Relaxed point defects in OBa (P63/mmc)

Each is one defect in a periodic cell, named by the atoms that it adds and removes. Nearby atoms may have rearranged, and its site needn't be the most stable one. Unless it was free, the lattice is the bulk crystal's, which may come from another functional.

Cs in place of one Ba atom (Ba27CsO28, charge +1), loosely relaxed in r2SCAN:
56
Lattice="-7.5209 -6.5133 0 -9.4011 3.2566 0 0 0 -13.4209" pbc="T T T"
O -7.496 -0.139 -13.413
O -3.819 0.026 -13.417
O -9.394 3.034 -13.158
Ba -11.177 -4.33 -11.753
Cs -7.521 -4.124 -11.756
Ba -2.206 -1.3 -11.776
Ba -13.209 -1.184 -11.756
Ba -5.641 -1.176 -11.756
Ba -7.191 1.923 -11.76
Ba -9.441 -1.088 -11.729
O -9.391 3.018 -11.648
O -13.205 -3.276 -10.005
O -11.284 0.024 -10.007
O -7.517 -0.03 -9.995
O -3.733 0.053 -10.02
O -5.47 -3.169 -9.924
O -9.538 -3.139 -9.913
Ba -11.281 -4.298 -8.341
Ba -7.512 -4.133 -8.317
Ba -13.138 -1.065 -8.345
Ba -1.967 -1.088 -8.28
Ba -9.416 -1.019 -8.323
Ba -5.609 -1.028 -8.341
Ba -7.438 2.15 -8.259
O -7.521 -6.421 -6.977
O -13.194 -3.273 -6.666
O -9.363 -3.205 -6.662
O -5.675 -3.215 -6.668
O -3.711 0 -6.668
O -11.302 0.093 -6.668
O -7.5 0.08 -6.65
Ba -9.373 -5.401 -5.036
Ba -3.77 -2.155 -5.034
Ba -15.062 -2.146 -5.036
Ba -11.284 -2.147 -5.028
Ba -7.525 -2.129 -5
Ba -9.397 1.131 -4.998
Ba -5.621 1.109 -5.013
O -9.415 -3.307 -3.37
O -13.234 -3.231 -3.36
O -11.207 0.017 -3.38
O -5.611 -3.301 -3.346
O -7.544 -0.022 -3.315
O -3.723 0.067 -3.34
O -9.396 3.248 -3.245
Ba -11.327 -2.182 -1.666
Ba -3.727 -2.17 -1.696
Ba -5.641 1.05 -1.661
Ba -9.443 -5.414 -1.635
Ba -15.003 -2.176 -1.63
Ba -7.514 -2.232 -1.623
Ba -9.391 0.973 -1.622
O -9.547 -3.189 -0.098
O -5.435 -3.204 -0.069
O -13.142 -3.305 -0.012
O -11.31 -0.073 -0.007

Cs in place of one Ba atom (Ba63CsO64, charge -1), relaxed in r2SCAN:
128
Lattice="0 0 13.4209 15.0417 0 0 7.5209 13.0265 0" pbc="T T T"
O 3.758 0.001 0.003
O 11.282 0.002 0.003
O 15.042 6.512 0.003
O 13.165 9.772 0.003
O 16.918 9.773 0.003
O 15.041 13.023 0.003
Cs 15.041 2.171 1.585
Ba 5.64 5.429 1.649
Ba 9.4 5.429 1.649
Ba 7.52 8.685 1.649
Ba 3.742 2.192 1.656
Ba 7.519 2.174 1.661
Ba 11.298 2.192 1.657
Ba 13.152 5.403 1.656
Ba 16.931 5.403 1.657
Ba 11.279 8.684 1.661
Ba 15.041 8.681 1.669
Ba 18.803 8.684 1.661
Ba 9.374 11.946 1.657
Ba 13.157 11.943 1.669
Ba 16.924 11.944 1.669
Ba 20.708 11.946 1.656
O 7.52 6.514 3.343
O 3.761 -0.001 3.358
O 11.278 0 3.358
O 2.018 3.337 3.441
O 5.664 3.259 3.352
O 9.375 3.26 3.352
O 13.022 3.338 3.441
O 3.774 6.534 3.352
O 11.267 6.534 3.352
O 15.042 6.517 3.358
O 5.629 9.748 3.352
O 9.41 9.748 3.352
O 13.165 9.773 3.364
O 16.917 9.773 3.364
O 7.52 12.867 3.441
O 15.04 13.022 3.364
Ba 15.041 2.171 4.935
Ba 5.639 5.428 5.04
Ba 9.401 5.428 5.039
Ba 7.52 8.686 5.04
Ba 3.776 2.173 5.055
Ba 7.519 2.172 5.053
Ba 11.264 2.173 5.056
Ba 13.151 5.442 5.055
Ba 16.931 5.442 5.055
Ba 11.28 8.685 5.052
Ba 15.041 8.686 5.057
Ba 18.802 8.685 5.052
Ba 9.408 11.926 5.056
Ba 13.16 11.941 5.057
Ba 16.92 11.942 5.057
Ba 20.675 11.926 5.055
O 7.52 -0.001 6.716
O 15.041 0.009 6.703
O 5.648 3.265 6.712
O 9.392 3.266 6.712
O 13.169 3.253 6.703
O 16.914 3.253 6.704
O 3.772 6.517 6.712
O 7.52 6.514 6.691
O 11.269 6.517 6.712
O 15.042 6.531 6.73
O 5.644 9.759 6.712
O 9.397 9.759 6.712
O 13.162 9.771 6.716
O 16.92 9.772 6.716
O 11.295 13.018 6.73
O 18.787 13.019 6.73
Ba 1.873 1.09 8.349
Ba 13.168 1.09 8.348
Ba 15.042 4.334 8.348
Ba 5.639 1.086 8.374
Ba 9.401 1.086 8.375
Ba 3.753 4.338 8.358
Ba 7.52 4.346 8.362
Ba 11.288 4.339 8.358
Ba 5.643 7.598 8.362
Ba 9.398 7.598 8.362
Ba 13.162 7.598 8.374
Ba 16.922 7.598 8.375
Ba 7.521 10.864 8.358
Ba 11.28 10.856 8.375
Ba 15.041 10.856 8.372
Ba 18.803 10.856 8.374
O 0 0.001 10.031
O 5.658 3.241 10.047
O 9.382 3.241 10.047
O 1.879 3.256 10.031
O 13.163 3.256 10.031
O 11.286 6.537 10.047
O 18.798 6.537 10.047
O 9.424 9.762 10.047
O 20.66 9.763 10.047
O 3.756 0.003 10.084
O 11.286 0.003 10.083
O 7.521 6.514 10.06
O 15.042 6.508 10.083
O 13.167 9.773 10.07
O 16.917 9.774 10.07
O 15.041 13.021 10.07
Ba 3.796 4.363 11.735
Ba 11.245 4.363 11.735
Ba 7.521 10.814 11.735
Ba 1.88 1.086 11.762
Ba 5.638 1.09 11.773
Ba 9.402 1.09 11.773
Ba 13.161 1.086 11.761
Ba 7.52 4.339 11.755
Ba 15.041 4.343 11.761
Ba 5.637 7.601 11.755
Ba 9.403 7.601 11.755
Ba 13.158 7.595 11.772
Ba 16.925 7.596 11.773
Ba 11.276 10.855 11.773
Ba 15.041 10.856 11.771
Ba 18.807 10.855 11.772
O 2.04 3.35 13.315
O 13 3.35 13.315
O 7.521 12.841 13.315
O 5.667 3.258 13.417
O 9.372 3.259 13.417
O 3.775 6.537 13.417
O 7.52 6.514 13.413
O 11.266 6.537 13.417
O 5.628 9.746 13.417
O 9.413 9.746 13.418
